Relaxed structures: P-3m1 SrMg2Bi2(10-11) on P-3m1 CaMg2Sb2(10-11)

1 cell of SrMg2Bi2(10-11) on 1 of CaMg2Sb2(10-11), with [1-210] along [1-210]; the film is strained by −3.0% and −4.6% in the plane and +1.8% along its normal. The learned potential PET-MAD placed the film on the substrate, for up to three pairs of terminations. DFT then relaxed up to 6 Å on each side of the interface, with the rest of the substrate held and the rest of the film rigid, and the same atoms of each slab alone.

The interface (12 Bi, 7 Ca, 26 Mg, 14 Sb and 6 Sr atoms), relaxed in r2SCAN+rVV10:
65
Lattice="4.6518 0 0 -2.3259 8.547 0 0 0 60.48" pbc="T T F"
Mg -0.001 2.035 7.651
Sb 2.325 3.494 8.016
Ca -0.001 5.756 8.492
Sb 2.325 7.971 8.586
Mg 2.325 0.816 9.458
Mg 2.328 3.855 10.855
Sb 0 5.334 11.63
Ca 2.326 7.624 11.895
Sb 2.326 1.319 12.243
Mg 0 2.77 12.99
Mg 0 5.781 14.426
Sb 2.326 7.232 15.174
Ca 2.326 0.952 15.485
Sb 0 3.218 15.796
Mg 2.326 4.669 16.543
Mg 2.326 7.68 17.979
Sb 2.326 0.584 18.727
Ca 0 2.85 19.038
Sb 2.326 5.117 19.349
Mg 0 6.568 20.096
Mg 2.326 1.032 21.532
Sb 0 2.482 22.28
Ca 2.326 4.749 22.591
Sb 0 7.016 22.902
Mg 2.326 8.467 23.649
Mg 0 2.93 25.085
Sb 2.328 4.385 25.812
Ca 0 6.641 26.129
Sb -0.002 0.355 26.443
Mg 2.324 1.811 27.172
Mg 2.328 4.819 28.614
Sb 0.003 6.266 29.363
Ca 2.327 8.526 29.67
Sb 2.325 2.248 29.963
Mg 0 3.696 30.733
Mg 0.004 6.655 32.175
Bi 2.33 8.111 32.97
Sr 2.329 1.853 33.306
Bi 0.001 4.148 33.632
Mg 2.327 5.606 34.445
Mg -2.32 8.527 35.887
Bi 2.332 1.432 36.72
Sr 0.005 3.725 37.048
Bi 2.329 6.024 37.356
Mg 0.002 7.487 38.177
Mg 2.331 1.822 39.646
Bi 0.004 3.285 40.465
Sr 2.329 5.573 40.782
Bi 0.003 7.86 41.101
Mg 0.002 0.776 41.921
Mg 0.005 3.659 43.391
Bi 2.33 5.122 44.21
Sr 0.003 7.41 44.527
Bi 0.003 1.15 44.846
Mg 2.328 2.613 45.666
Mg 2.331 5.495 47.136
Bi 0.004 6.959 47.955
Sr 0.003 0.699 48.272
Bi 2.33 3.013 48.605
Mg 0.005 4.488 49.49
Mg 0.01 7.428 50.857
Bi 0.009 0.316 51.736
Sr 2.335 2.56 51.986
Bi 0.009 4.853 52.471
Mg 2.333 6.345 52.848

The strained slab of P-3m1 SrMg2Bi2(10-11) alone (12 Bi, 12 Mg and 6 Sr atoms), relaxed in r2SCAN+rVV10:
30
Lattice="4.6518 0 0 -2.3259 8.547 0 0 0 33.6" pbc="T T F"
Mg 0.005 6.642 6.615
Bi 2.331 8.135 6.996
Sr 2.331 1.863 7.521
Bi 0.004 4.11 7.701
Mg 2.33 5.548 8.61
Mg 2.336 8.488 9.993
Bi 2.337 1.406 10.861
Sr 0.009 3.72 11.169
Bi 2.335 6.01 11.51
Mg 0.008 7.473 12.331
Mg 2.337 1.809 13.8
Bi 0.01 3.272 14.619
Sr 2.335 5.56 14.936
Bi 0.009 7.847 15.255
Mg 0.008 0.763 16.075
Mg 0.011 3.645 17.544
Bi 2.336 5.109 18.364
Sr 0.009 7.396 18.681
Bi 0.009 1.136 19
Mg 2.334 2.599 19.82
Mg 2.337 5.482 21.289
Bi 0.01 6.945 22.109
Sr 0.009 0.686 22.426
Bi 2.336 3 22.759
Mg 0.011 4.474 23.643
Mg 0.015 7.415 25.011
Bi 0.014 0.302 25.89
Sr 2.341 2.547 26.139
Bi 0.015 4.84 26.625
Mg 2.339 6.332 27.002
